Relaxed structures: P41212 SiO2(100) on I-42m Cu2ZnGeSe4(101)

3 cells of SiO2(100) on 3 of Cu2ZnGeSe4(101), with [001] along [11-1]; the film is strained by +2.5% and −0.6% in the plane and +0.0% along its normal. The learned potential PET-MAD placed the film on the substrate, for up to three pairs of terminations. DFT then relaxed up to 6 Å on each side of the interface, with the rest of the substrate held and the rest of the film rigid, and the same atoms of each slab alone.

The interface (30 Cu, 15 Ge, 96 O, 60 Se, 48 Si and 15 Zn atoms), relaxed in r2SCAN+rVV10:
264
Lattice="-2.7807 6.2238 0 -13.9038 -6.2238 0 0 0 57.6" pbc="T T F"
Se -15.08 -1.664 6.844
Se -9.519 -1.664 6.844
Se -3.957 -1.664 6.844
Cu -10.942 -3.163 7.665
Cu -8.162 3.06 7.665
Cu -2.6 3.06 7.665
Zn -16.259 -0.293 8.316
Zn -10.698 -0.293 8.316
Zn -5.136 -0.293 8.316
Se -12.615 -4.241 8.729
Se -9.834 1.983 8.729
Se -4.273 1.983 8.729
Cu -14.269 -2.331 8.993
Cu -8.708 -2.331 8.993
Cu -5.927 3.893 8.993
Se -12.641 -0.622 9.797
Se -7.079 -0.622 9.797
Se -1.518 -0.622 9.797
Ge -11.111 -4.893 10.479
Ge -8.33 1.331 10.479
Ge -2.768 1.331 10.479
Se -15.323 -3.01 11.049
Se -9.762 -3.01 11.049
Se -6.981 3.213 11.049
Cu -11.19 -1.168 11.62
Cu -5.629 -1.168 11.62
Cu -2.848 5.056 11.62
Se -15.267 0.587 12.305
Se -9.706 0.587 12.305
Se -4.144 0.587 12.305
Zn -13.904 -3.715 12.93
Zn -8.342 -3.716 12.93
Zn -5.561 2.508 12.93
Se -12.486 -1.795 13.555
Se -6.925 -1.795 13.555
Se -4.144 4.429 13.555
Cu -13.904 0.018 14.174
Cu -8.342 0.018 14.174
Cu -2.781 0.018 14.174
Se -12.54 1.854 14.841
Se -6.979 1.854 14.841
Se -1.417 1.854 14.841
Ge -11.123 -2.473 15.418
Ge -5.561 -2.473 15.418
Ge -2.781 3.751 15.418
Se -15.321 -0.576 15.995
Se -9.759 -0.576 15.995
Se -4.198 -0.576 15.995
Cu -13.904 -4.964 16.662
Cu -11.123 1.26 16.662
Cu -5.561 1.26 16.662
Se -12.486 -3.152 17.281
Se -9.706 3.072 17.281
Se -4.144 3.072 17.281
Zn -13.904 -1.231 17.906
Zn -8.342 -1.231 17.906
Zn -2.781 -1.231 17.906
Se -12.486 0.69 18.531
Se -6.925 0.69 18.531
Se -1.363 0.69 18.531
Cu -11.123 -3.721 19.15
Cu -8.342 2.502 19.15
Cu -2.781 2.502 19.15
Se -15.321 -1.885 19.817
Se -9.759 -1.885 19.817
Se -6.979 4.339 19.817
Ge -13.904 -6.212 20.394
Ge -11.123 0.012 20.394
Ge -5.561 0.012 20.394
Se -12.54 -4.315 20.97
Se -9.759 1.909 20.97
Se -4.198 1.909 20.97
Cu -13.904 -2.479 21.637
Cu -8.342 -2.479 21.637
Cu -5.561 3.745 21.637
Se -12.486 -0.667 22.256
Se -6.925 -0.667 22.256
Se -4.144 5.557 22.256
Zn -11.123 -4.97 22.881
Zn -8.342 1.254 22.881
Zn -2.781 1.254 22.881
Se -15.267 -3.049 23.506
Se -9.706 -3.049 23.506
Se -6.925 3.175 23.506
Cu -11.123 -1.237 24.125
Cu -5.561 -1.237 24.125
Cu -2.781 4.987 24.125
Se -15.321 0.6 24.792
Se -9.759 0.6 24.792
Se -4.198 0.6 24.792
Ge -13.904 -3.727 25.369
Ge -8.342 -3.727 25.369
Ge -5.561 2.497 25.369
Se -12.597 -1.777 25.943
Se -4.238 4.43 25.902
Se -6.981 -1.861 25.975
Cu -13.911 0.089 26.645
Cu -8.437 -0.087 26.697
Cu -2.861 0.003 26.681
Se -9.805 -4.235 27.209
Se -6.812 1.623 27.223
Se -1.384 1.842 27.192
Zn -2.751 3.794 27.72
Zn -8.362 3.448 27.776
Zn -11.25 -2.266 27.942
Se -15.443 -0.404 28.409
Se -4.123 -0.94 28.475
Cu -4.928 1.258 28.577
Se -9.809 -0.432 28.661
Cu -13.799 -4.613 29.025
Cu -11.171 1.472 29.041
Se -3.706 2.851 29.724
Se -9.41 2.768 29.828
Se -12.604 -2.826 29.985
Ge -5.33 4.46 30.121
Ge -14.061 -0.987 30.25
Se -13.133 1.252 30.589
Se -1.681 0.401 30.672
Se -6.85 -1.209 30.756
Ge -9.6 -1.244 31.12
O -5.959 3.575 31.555
O -14.951 -1.45 31.727
O -9.851 0.317 32.063
Si -6.553 -2.135 32.812
Si -10.672 -4.685 32.865
Si -1.648 -0.016 32.877
O -10.335 2.831 32.914
Si -15.386 -0.795 33.132
Si -6.247 3.869 33.117
O -14.789 0.716 33.237
Si -10.493 1.233 33.207
O -7.846 3.678 33.284
O -3.091 5.399 33.274
O -2.96 -0.829 33.373
O -10.896 -3.187 33.466
O -12.082 0.925 33.463
O -1.662 1.416 33.607
O -6.982 -0.873 33.728
O -5.532 2.946 34.245
O -14.85 -1.575 34.423
O -9.815 1.027 34.652
Si -10.994 -2.637 35.003
O -9.809 -1.555 35.23
Si -6.493 -0.471 35.22
O -5.244 0.543 35.212
Si -1.804 1.632 35.204
O -12.435 -1.973 35.323
Si -4.851 2.101 35.454
O -3.244 2.321 35.457
Si -14.006 -2.211 35.623
O -14.413 -3.768 35.693
Si -9.362 -0.073 35.72
O -7.781 0.15 35.946
O -10.82 -3.908 35.98
O -6.129 -1.84 35.988
O -1.698 0.218 35.976
O -5.324 2.47 36.959
O -14.422 -1.643 37.071
O -9.99 0.207 37.165
Si -10.895 -4.38 37.522
Si -6.261 -2.306 37.522
Si -1.626 -0.231 37.522
O -14.885 0.789 37.719
O -10.251 2.864 37.719
O -5.616 4.938 37.719
O -12.263 1.141 37.863
O -7.628 3.215 37.863
O -2.994 5.29 37.863
Si -15.306 -0.733 38.062
Si -10.672 1.342 38.062
Si -6.037 3.416 38.062
O -11.134 -3.093 38.465
O -6.5 -1.018 38.465
O -1.865 1.057 38.465
O -14.929 -1.054 39.596
O -10.295 1.021 39.596
O -5.66 3.095 39.596
Si -11.123 -2.592 39.998
Si -6.489 -0.518 39.998
Si -1.854 1.557 39.998
O -14.549 -3.612 40.195
O -9.914 -1.537 40.195
O -5.28 0.537 40.195
O -12.536 -1.89 40.34
O -7.902 0.185 40.34
O -3.267 2.26 40.34
Si -14.127 -2.09 40.538
Si -9.492 -0.015 40.538
Si -4.858 2.059 40.538
O -10.885 -3.88 40.941
O -6.251 -1.806 40.941
O -1.616 0.269 40.941
O -14.504 -1.771 42.073
O -9.869 0.304 42.073
O -5.234 2.379 42.073
Si -10.895 -4.38 42.474
Si -6.261 -2.306 42.474
Si -1.626 -0.231 42.474
O -14.885 0.789 42.67
O -10.251 2.864 42.67
O -5.616 4.938 42.67
O -12.263 1.141 42.815
O -7.628 3.215 42.815
O -2.994 5.29 42.815
Si -15.306 -0.733 43.014
Si -10.672 1.342 43.014
Si -6.037 3.416 43.014
O -11.134 -3.093 43.417
O -6.5 -1.018 43.417
O -1.865 1.057 43.417
O -14.929 -1.054 44.548
O -10.295 1.021 44.548
O -5.66 3.095 44.548
Si -11.123 -2.592 44.95
Si -6.489 -0.518 44.95
Si -1.854 1.557 44.95
O -14.549 -3.612 45.146
O -9.914 -1.537 45.146
O -5.28 0.537 45.146
O -12.536 -1.89 45.292
O -7.902 0.185 45.292
O -3.267 2.26 45.292
Si -14.127 -2.09 45.49
Si -9.492 -0.015 45.49
Si -4.858 2.059 45.49
O -10.885 -3.88 45.892
O -6.251 -1.806 45.892
O -1.616 0.269 45.892
O -14.474 -1.753 47.038
O -9.839 0.322 47.038
O -5.205 2.396 47.038
Si -10.871 -4.322 47.446
Si -6.236 -2.248 47.446
Si -1.601 -0.173 47.446
O -14.842 0.823 47.681
O -12.232 1.185 47.741
O -10.208 2.898 47.681
O -7.597 3.26 47.741
O -5.573 4.972 47.681
O -2.963 5.334 47.741
Si -15.294 -0.692 47.949
Si -10.66 1.383 47.949
Si -6.025 3.458 47.949
O -11.097 -2.996 48.334
O -6.462 -0.922 48.334
O -1.827 1.153 48.334
O -14.893 -1.156 49.477
O -10.259 0.918 49.477
O -5.624 2.993 49.477
Si -11.046 -2.913 49.997
Si -13.979 -2.332 49.978
Si -6.411 -0.838 49.997
Si -9.345 -0.258 49.978
Si -1.777 1.236 49.997
Si -4.71 1.817 49.978
O -14.571 -3.739 50.271
O -12.481 -2.03 50.279
O -9.936 -1.665 50.271
O -7.846 0.045 50.279
O -5.301 0.41 50.271
O -3.212 2.12 50.279
O -10.816 -4.223 50.738
O -6.181 -2.148 50.738
O -1.546 -0.074 50.738

The strained slab of P41212 SiO2(100) alone (96 O and 48 Si atoms), relaxed in r2SCAN+rVV10:
144
Lattice="-2.7807 6.2238 0 -13.9038 -6.2238 0 0 0 32" pbc="T T F"
O -14.232 -2.059 6.868
O -9.598 0.015 6.868
O -4.963 2.09 6.868
O -14.762 0.649 7.248
O -12.107 1.106 7.228
O -10.127 2.724 7.248
O -7.473 3.181 7.228
O -5.493 4.799 7.248
O -2.838 5.256 7.228
Si -10.772 -4.633 7.499
Si -6.137 -2.559 7.499
Si -15.086 -0.994 7.543
Si -1.503 -0.484 7.499
Si -10.451 1.081 7.543
Si -5.816 3.155 7.543
O -11.051 -3.181 8.025
O -6.416 -1.107 8.025
O -1.782 0.968 8.025
O -15.041 -1.002 9.208
O -10.406 1.073 9.208
O -5.771 3.147 9.208
Si -11.154 -2.574 9.548
Si -6.52 -0.5 9.548
Si -1.885 1.575 9.548
O -14.601 -3.605 9.773
O -12.585 -1.904 9.813
O -9.966 -1.53 9.773
O -7.951 0.171 9.813
O -5.332 0.545 9.773
O -3.316 2.246 9.813
Si -14.182 -2.069 10.061
Si -9.547 0.005 10.061
Si -4.912 2.08 10.061
O -10.911 -3.891 10.463
O -6.276 -1.816 10.463
O -1.641 0.258 10.463
O -14.475 -1.77 11.626
O -9.84 0.305 11.626
O -5.205 2.38 11.626
Si -10.884 -4.378 12.007
Si -6.249 -2.303 12.007
Si -1.615 -0.229 12.007
O -14.874 0.792 12.204
O -10.239 2.866 12.204
O -5.605 4.941 12.204
O -12.252 1.143 12.348
O -7.617 3.218 12.348
O -2.982 5.293 12.348
Si -15.295 -0.73 12.547
Si -10.661 1.344 12.547
Si -6.026 3.419 12.547
O -11.123 -3.09 12.951
O -6.489 -1.015 12.951
O -1.854 1.059 12.951
O -14.918 -1.051 14.081
O -10.283 1.023 14.081
O -5.649 3.098 14.081
Si -11.112 -2.59 14.483
Si -6.478 -0.515 14.483
Si -1.843 1.56 14.483
O -14.538 -3.609 14.68
O -9.903 -1.535 14.68
O -5.269 0.54 14.68
O -12.525 -1.887 14.825
O -7.891 0.188 14.825
O -3.256 2.262 14.825
Si -14.116 -2.087 15.023
Si -9.481 -0.012 15.023
Si -4.847 2.062 15.023
O -10.874 -3.878 15.426
O -6.24 -1.803 15.426
O -1.605 0.272 15.426
O -14.492 -1.768 16.558
O -9.858 0.307 16.558
O -5.223 2.381 16.558
Si -10.884 -4.378 16.959
Si -6.249 -2.303 16.959
Si -1.615 -0.229 16.959
O -14.874 0.792 17.156
O -10.239 2.866 17.156
O -5.605 4.941 17.156
O -12.252 1.143 17.3
O -7.617 3.218 17.3
O -2.982 5.293 17.3
Si -15.295 -0.73 17.499
Si -10.661 1.344 17.499
Si -6.026 3.419 17.499
O -11.123 -3.09 17.902
O -6.489 -1.015 17.902
O -1.854 1.059 17.902
O -14.918 -1.051 19.033
O -10.283 1.023 19.033
O -5.649 3.098 19.033
Si -11.112 -2.59 19.435
Si -6.478 -0.515 19.435
Si -1.843 1.56 19.435
O -14.538 -3.609 19.632
O -9.903 -1.535 19.632
O -5.269 0.54 19.632
O -12.525 -1.887 19.777
O -7.891 0.188 19.777
O -3.256 2.262 19.777
Si -14.116 -2.087 19.975
Si -9.481 -0.012 19.975
Si -4.847 2.062 19.975
O -10.874 -3.878 20.378
O -6.24 -1.803 20.378
O -1.605 0.272 20.378
O -14.463 -1.75 21.523
O -9.828 0.324 21.523
O -5.193 2.399 21.523
Si -10.86 -4.319 21.931
Si -6.225 -2.245 21.931
Si -1.59 -0.17 21.931
O -14.831 0.826 22.166
O -12.221 1.188 22.227
O -10.197 2.9 22.166
O -7.586 3.262 22.227
O -5.562 4.975 22.166
O -2.952 5.337 22.227
Si -15.283 -0.689 22.434
Si -10.649 1.386 22.434
Si -6.014 3.46 22.434
O -11.086 -2.994 22.82
O -6.451 -0.919 22.82
O -1.816 1.156 22.82
O -14.882 -1.154 23.962
O -10.248 0.921 23.962
O -5.613 2.995 23.962
Si -11.035 -2.91 24.482
Si -13.968 -2.33 24.463
Si -6.4 -0.835 24.482
Si -9.334 -0.255 24.463
Si -1.765 1.239 24.482
Si -4.699 1.82 24.463
O -14.56 -3.737 24.756
O -12.47 -2.027 24.765
O -9.925 -1.662 24.756
O -7.835 0.048 24.765
O -5.29 0.413 24.756
O -3.201 2.122 24.765
O -10.804 -4.22 25.223
O -6.17 -2.146 25.223
O -1.535 -0.071 25.223

The interface (30 Cu, 15 Ge, 96 O, 60 Se, 48 Si and 15 Zn atoms), relaxed in r2SCAN+rVV10:
264
Lattice="-2.7807 6.2238 0 -13.9038 -6.2238 0 0 0 60.48" pbc="T T F"
Se -15.08 -1.664 7.619
Se -9.519 -1.664 7.619
Se -3.957 -1.664 7.619
Cu -10.942 -3.163 8.441
Cu -8.162 3.06 8.441
Cu -2.6 3.06 8.441
Zn -16.259 -0.293 9.091
Zn -10.698 -0.293 9.091
Zn -5.136 -0.293 9.091
Se -12.615 -4.241 9.504
Se -9.834 1.983 9.504
Se -4.273 1.983 9.504
Cu -14.269 -2.331 9.768
Cu -8.708 -2.331 9.768
Cu -5.927 3.893 9.768
Se -12.641 -0.622 10.573
Se -7.079 -0.622 10.573
Se -1.518 -0.622 10.573
Ge -11.111 -4.893 11.254
Ge -8.33 1.331 11.254
Ge -2.768 1.331 11.254
Se -15.323 -3.01 11.825
Se -9.762 -3.01 11.825
Se -6.981 3.213 11.825
Cu -11.19 -1.168 12.395
Cu -5.629 -1.168 12.395
Cu -2.848 5.056 12.395
Se -15.267 0.587 13.081
Se -9.706 0.587 13.081
Se -4.144 0.587 13.081
Zn -13.904 -3.715 13.706
Zn -8.342 -3.716 13.706
Zn -5.561 2.508 13.706
Se -12.486 -1.795 14.331
Se -6.925 -1.795 14.331
Se -4.144 4.429 14.331
Cu -13.904 0.018 14.95
Cu -8.342 0.018 14.95
Cu -2.781 0.018 14.95
Se -12.54 1.854 15.617
Se -6.979 1.854 15.617
Se -1.417 1.854 15.617
Ge -11.123 -2.473 16.193
Ge -5.561 -2.473 16.193
Ge -2.781 3.751 16.193
Se -15.321 -0.576 16.77
Se -9.759 -0.576 16.77
Se -4.198 -0.576 16.77
Cu -13.904 -4.964 17.437
Cu -11.123 1.26 17.437
Cu -5.561 1.26 17.437
Se -12.486 -3.152 18.056
Se -9.706 3.072 18.056
Se -4.144 3.072 18.056
Zn -13.904 -1.231 18.681
Zn -8.342 -1.231 18.681
Zn -2.781 -1.231 18.681
Se -12.486 0.69 19.306
Se -6.925 0.69 19.306
Se -1.363 0.69 19.306
Cu -11.123 -3.721 19.925
Cu -8.342 2.502 19.925
Cu -2.781 2.502 19.925
Se -15.321 -1.885 20.592
Se -9.759 -1.885 20.592
Se -6.979 4.339 20.592
Ge -13.904 -6.212 21.169
Ge -11.123 0.012 21.169
Ge -5.561 0.012 21.169
Se -12.54 -4.315 21.746
Se -9.759 1.909 21.746
Se -4.198 1.909 21.746
Cu -13.904 -2.479 22.413
Cu -8.342 -2.479 22.413
Cu -5.561 3.745 22.413
Se -12.486 -0.667 23.032
Se -6.925 -0.667 23.032
Se -4.144 5.557 23.032
Zn -11.123 -4.97 23.657
Zn -8.342 1.254 23.657
Zn -2.781 1.254 23.657
Se -15.267 -3.049 24.282
Se -9.706 -3.049 24.282
Se -6.925 3.175 24.282
Cu -11.123 -1.237 24.901
Cu -5.561 -1.237 24.901
Cu -2.781 4.987 24.901
Se -15.321 0.6 25.568
Se -9.759 0.6 25.568
Se -4.198 0.6 25.568
Ge -13.904 -3.727 26.145
Ge -8.342 -3.727 26.145
Ge -5.561 2.497 26.145
Se -12.578 -1.801 26.735
Se -4.262 4.433 26.664
Se -6.999 -1.815 26.759
Cu -8.399 0.046 27.437
Cu -13.83 0.159 27.407
Cu -2.887 -0.036 27.479
Se -6.771 1.679 28.045
Se -1.419 1.835 27.959
Se -12.387 1.908 28.166
Zn -8.053 3.669 28.268
Zn -2.818 3.77 28.494
Zn -11.202 -2.468 28.676
Se -15.479 -0.403 29.072
Se -9.885 -0.466 29.21
Se -4.147 -0.774 29.385
Cu -13.631 -4.502 29.568
Cu -5.402 1.151 30.021
Cu -11.279 1.249 30.408
Se -3.823 2.887 30.476
Se -12.538 -2.845 30.743
Ge -14.119 -1.096 30.857
Ge -5.383 4.525 31.004
Ge -8.641 -0.709 31.242
Se -7.273 1.072 31.424
Se -13.407 1.08 31.662
Se -7.497 -2.852 31.757
O -15.235 -1.77 32.069
Se -1.966 0.29 32.121
O -6.284 3.51 32.141
O -10.154 -0.264 32.18
Si -15.22 -1.637 33.663
Si -10.256 0.264 33.692
Si -6.257 3.199 33.721
Si -9.271 3.11 33.913
Si -13.317 0.712 33.975
O -9.267 1.501 34.006
O -13.94 -0.757 34.147
Si -4.252 5.488 34.088
O -11.732 0.736 34.187
O -7.761 3.627 34.176
O -2.667 5.282 34.181
O -5.912 1.707 34.286
O -5.09 4.136 34.347
O -15.104 -3.062 34.41
O -9.839 -0.995 34.6
O -11.259 -4.519 35.036
O -7.323 -2.514 35.146
O -1.805 0.228 35.316
Si -5.793 1.055 35.77
Si -14.997 -3.234 36.018
O -6.947 -0.065 35.996
O -11.61 -2.165 36.139
Si -10.315 -1.211 36.121
O -4.325 0.414 36.079
O -13.577 -3.977 36.278
Si -11.979 -3.733 36.283
Si -7.463 -1.543 36.43
Si -2.789 0.705 36.49
O -2.422 2.273 36.607
O -15.03 -1.802 36.766
O -10.651 0.218 36.789
O -5.976 2.287 36.792
O -9.007 -1.747 36.886
O -11.477 -4.115 37.767
O -6.705 -1.932 37.789
O -2.375 0.051 37.902
Si -15.145 -1.384 38.319
Si -10.511 0.691 38.319
Si -5.876 2.765 38.319
O -13.936 -0.33 38.516
O -9.302 1.745 38.516
O -4.667 3.819 38.516
O -11.924 1.393 38.66
O -7.289 3.468 38.66
O -2.655 5.542 38.66
Si -13.515 1.192 38.859
Si -8.88 3.267 38.859
Si -4.245 5.342 38.859
O -14.906 -2.672 39.263
O -10.271 -0.597 39.263
O -5.637 1.477 39.263
O -11.111 -4.711 40.394
O -6.477 -2.636 40.394
O -1.842 -0.561 40.394
Si -14.917 -3.172 40.795
Si -10.283 -1.098 40.795
Si -5.648 0.977 40.795
O -11.491 -2.153 40.992
O -6.857 -0.078 40.992
O -2.222 1.997 40.992
O -13.504 -3.875 41.137
O -8.869 -1.8 41.137
O -4.235 0.274 41.137
Si -11.913 -3.675 41.336
Si -7.279 -1.6 41.336
Si -2.644 0.475 41.336
O -15.155 -1.884 41.738
O -10.52 0.191 41.738
O -5.886 2.265 41.738
O -11.537 -3.994 42.871
O -6.902 -1.919 42.871
O -2.268 0.155 42.871
Si -15.145 -1.384 43.271
Si -10.511 0.691 43.271
Si -5.876 2.765 43.271
O -13.936 -0.33 43.468
O -9.302 1.745 43.468
O -4.667 3.819 43.468
O -11.924 1.393 43.612
O -7.289 3.468 43.612
O -2.655 5.542 43.612
Si -13.515 1.192 43.811
Si -8.88 3.267 43.811
Si -4.245 5.342 43.811
O -14.906 -2.672 44.215
O -10.271 -0.597 44.215
O -5.637 1.477 44.215
O -11.111 -4.711 45.345
O -6.477 -2.636 45.345
O -1.842 -0.561 45.345
Si -14.917 -3.172 45.747
Si -10.283 -1.098 45.747
Si -5.648 0.977 45.747
O -11.491 -2.153 45.944
O -6.857 -0.078 45.944
O -2.222 1.997 45.944
O -13.504 -3.875 46.089
O -8.869 -1.8 46.089
O -4.235 0.274 46.089
Si -11.913 -3.675 46.287
Si -7.279 -1.6 46.287
Si -2.644 0.475 46.287
O -15.155 -1.884 46.69
O -10.52 0.191 46.69
O -5.886 2.265 46.69
O -11.521 -3.945 47.836
O -6.886 -1.871 47.836
O -2.252 0.204 47.836
Si -15.116 -1.279 48.17
Si -10.481 0.796 48.17
Si -5.847 2.87 48.17
O -13.871 -0.274 48.261
O -9.237 1.8 48.261
O -4.602 3.875 48.261
O -11.891 1.466 48.557
O -7.256 3.541 48.557
O -2.622 5.615 48.557
Si -13.489 1.219 48.755
Si -8.854 3.293 48.755
Si -4.22 5.368 48.755
O -14.799 -2.487 49.233
O -10.165 -0.412 49.233
O -5.53 1.662 49.233
O -11.102 -4.844 50.289
Si -14.742 -3.596 50.336
O -6.468 -2.769 50.289
Si -10.108 -1.521 50.336
O -1.833 -0.695 50.289
Si -5.473 0.553 50.336
O -11.436 -2.294 50.584
O -6.801 -0.219 50.584
O -2.167 1.856 50.584
O -13.406 -3.924 51.03
O -8.771 -1.849 51.03
O -4.136 0.225 51.03
Si -11.746 -3.8 51.39
Si -7.111 -1.725 51.39
Si -2.476 0.35 51.39
O -11.348 -3.835 52.847
O -6.714 -1.76 52.847
O -2.079 0.314 52.847

The strained slab of P41212 SiO2(100) alone (96 O and 48 Si atoms), relaxed in r2SCAN+rVV10:
144
Lattice="-2.7807 6.2238 0 -13.9038 -6.2238 0 0 0 34.56" pbc="T T F"
O -15.519 -1.958 6.795
O -10.824 0.102 6.779
O -6.262 2.211 6.797
Si -15.192 -1.608 8.222
Si -10.535 0.456 8.212
Si -5.926 2.542 8.231
O -13.998 -0.443 8.56
O -9.343 1.61 8.593
O -4.72 3.69 8.591
O -11.849 1.203 9.071
O -7.217 3.287 9.128
O -2.585 5.36 9.108
Si -13.333 0.778 9.222
Si -8.702 2.847 9.244
Si -4.069 4.92 9.242
O -14.774 -2.771 9.33
O -10.157 -0.711 9.33
O -5.519 1.365 9.329
O -11.351 -4.628 10.299
O -6.749 -2.557 10.297
O -2.099 -0.484 10.306
Si -14.946 -3.174 10.851
Si -10.323 -1.098 10.856
Si -5.685 0.975 10.854
O -11.587 -2.109 11.071
O -6.947 -0.038 11.07
O -2.307 2.039 11.062
O -13.589 -3.887 11.379
Si -12.008 -3.626 11.405
O -8.966 -1.797 11.399
Si -7.381 -1.55 11.409
O -4.324 0.275 11.389
Si -2.741 0.528 11.41
O -15.198 -1.862 11.772
O -10.575 0.219 11.77
O -5.936 2.29 11.771
O -11.489 -4.008 12.877
O -6.851 -1.931 12.877
O -2.22 0.147 12.881
Si -15.146 -1.393 13.311
Si -10.512 0.682 13.311
Si -5.877 2.757 13.311
O -13.937 -0.338 13.508
O -9.302 1.736 13.508
O -4.668 3.811 13.508
O -11.925 1.385 13.652
O -7.29 3.459 13.652
O -2.656 5.534 13.652
Si -13.516 1.184 13.851
Si -8.881 3.258 13.851
Si -4.247 5.333 13.851
O -14.907 -2.68 14.254
O -10.272 -0.606 14.254
O -5.638 1.469 14.254
O -11.112 -4.719 15.385
O -6.478 -2.645 15.385
O -1.843 -0.57 15.385
Si -14.918 -3.181 15.787
Si -10.284 -1.106 15.787
Si -5.649 0.968 15.787
O -11.492 -2.161 15.984
O -6.858 -0.087 15.984
O -2.223 1.988 15.984
O -13.505 -3.884 16.129
O -8.87 -1.809 16.129
O -4.236 0.266 16.129
Si -11.914 -3.683 16.327
Si -7.28 -1.609 16.327
Si -2.645 0.466 16.327
O -15.156 -1.893 16.73
O -10.521 0.182 16.73
O -5.887 2.256 16.73
O -11.538 -4.003 17.862
O -6.903 -1.928 17.862
O -2.269 0.147 17.862
Si -15.146 -1.393 18.262
Si -10.512 0.682 18.262
Si -5.877 2.757 18.262
O -13.937 -0.338 18.459
O -9.302 1.736 18.459
O -4.668 3.811 18.459
O -11.925 1.385 18.604
O -7.29 3.459 18.604
O -2.656 5.534 18.604
Si -13.516 1.184 18.803
Si -8.881 3.258 18.803
Si -4.247 5.333 18.803
O -14.907 -2.68 19.206
O -10.272 -0.606 19.206
O -5.638 1.469 19.206
O -11.112 -4.719 20.337
O -6.478 -2.645 20.337
O -1.843 -0.57 20.337
Si -14.918 -3.181 20.739
Si -10.284 -1.106 20.739
Si -5.649 0.968 20.739
O -11.492 -2.161 20.935
O -6.858 -0.087 20.935
O -2.223 1.988 20.935
O -13.505 -3.884 21.081
O -8.87 -1.809 21.081
O -4.236 0.266 21.081
Si -11.914 -3.683 21.279
Si -7.28 -1.609 21.279
Si -2.645 0.466 21.279
O -15.156 -1.893 21.681
O -10.521 0.182 21.681
O -5.887 2.256 21.681
O -11.522 -3.954 22.827
O -6.887 -1.879 22.827
O -2.253 0.195 22.827
Si -15.117 -1.288 23.162
Si -10.482 0.787 23.162
Si -5.848 2.862 23.162
O -13.872 -0.283 23.253
O -9.238 1.792 23.253
O -4.603 3.866 23.253
O -11.892 1.458 23.548
O -7.257 3.532 23.548
O -2.623 5.607 23.548
Si -13.49 1.21 23.746
Si -8.855 3.285 23.746
Si -4.221 5.359 23.746
O -14.8 -2.496 24.225
O -10.166 -0.421 24.225
O -5.531 1.654 24.225
O -11.103 -4.853 25.281
Si -14.743 -3.605 25.327
O -6.469 -2.778 25.281
Si -10.109 -1.53 25.327
O -1.834 -0.704 25.281
Si -5.474 0.545 25.327
O -11.437 -2.302 25.576
O -6.802 -0.228 25.576
O -2.168 1.847 25.576
O -13.407 -3.933 26.021
O -8.772 -1.858 26.021
O -4.137 0.216 26.021
Si -11.747 -3.808 26.382
Si -7.112 -1.734 26.382
Si -2.477 0.341 26.382
O -11.349 -3.844 27.839
O -6.715 -1.769 27.839
O -2.08 0.306 27.839
